Fr2ThI6 (P-3m1)

The starting structure is a guess, made by putting other elements into another crystal's structure, with its cell estimated from like compounds, by learned potentials and a fit to DFT's volumes.

How was it computed?
Structure relaxed by HSE06 in our DFT code. Relaxed separately: r2SCAN (our DFT code) and the machine-learned potential PET-MAD-S 1.6.

Computing times, on virtual CPUs of a shared AMD EPYC server
Method | k-points | One run
HSE06 (our DFT code) | 4×4×4 | 50 s on 8 CPUs
HSE06 (VASP) | 2×2×2 | not given
r2SCAN (our DFT code) | 4×4×4 | 72 s on 1 CPU
MS2 (VASP) | 4×4×4 | not given
TASK (VASP) | 4×4×4 | not given
HISS (our DFT code) | 2×2×2 | 61 s on 2 CPUs
PET-MAD-S 1.6 | n/a | under 1 s on 1 CPU
One run is the wall time to compute the 9-atom cell from scratch, at fixed geometry with those k-points, plus any analysis of its bands, orbitals and charges, which differs between methods. Semilocal runs correct the energies, forces and stresses of HSE06 (VASP) and HISS (our DFT code) for a coarse k-mesh, and a single run's time leaves them out.

Spin-orbit coupling is left out of the properties listed below, though the crystal holds I and Th. The formation energy's elemental references include the I2 molecule.

Where are the atoms?
The crystal is trigonal (P-3m1). Its primitive cell in fractional coordinates:
a, b, c = 8.661, 8.661, 7.182 Å; α, β, γ = 90°, 90°, 120°
I 0.1684 0.8316 0.7588
I 0.8316 0.1684 0.2412
I 0.1684 0.3368 0.7588
I 0.8316 0.6632 0.2412
I 0.6632 0.8316 0.7588
I 0.3368 0.1684 0.2412
Fr 0.3333 0.6667 0.2348
Fr 0.6667 0.3333 0.7652
Th 0 0 0

What does the calculation predict?
Property | Method and value
Band gap (eV) | HSE06 gives 4.10, r2SCAN gives 3.45
Formation energy (eV/atom) | HSE06 gives −1.660, r2SCAN gives −1.799, PET-MAD-S 1.6 gives −1.802
Volume per atom (Å³) | HSE06 gives 51.84, r2SCAN gives 50.29, PET-MAD-S 1.6 gives 51.55
Bulk modulus (GPa) | PET-MAD-S 1.6 gives 6
Shear modulus (GPa) | PET-MAD-S 1.6 gives 3

In HSE06 the gap is nearly direct; the valence edge is mainly I p; the conduction edge is mainly Th d. PBEsol in our DFT code disagrees on the volume per atom, giving 46.61 Å³.

What is known of its stability?
At 0 K, PBEsol in our DFT code finds no imaginary vibration at the zone centre.